Relaxed crystal structures

Fe3Co4Ge2 (P-3m1), relaxed in r2SCAN:
{"group": "P-3m1", "cell": {"a": 4.018, "c": 7.457}, "sites": [["Fe", "1a", 0, 0, 0], ["Fe", "2d", "1/3", "2/3", 0.4375], ["Co", "2c", 0, 0, 0.3324], ["Co", "2d", "1/3", "2/3", 0.1076], ["Ge", "2d", "1/3", "2/3", 0.7773]]}

Fe7Co2 (P-3m1), relaxed in r2SCAN:
{"group": "P-3m1", "cell": {"a": 4.008, "c": 7.388}, "sites": [["Fe", "1a", 0, 0, 0], ["Fe", "2c", 0, 0, 0.3306], ["Fe", "2d", "1/3", "2/3", 0.1106], ["Fe", "2d", "1/3", "2/3", 0.4495], ["Co", "2d", "1/3", "2/3", 0.778]]}
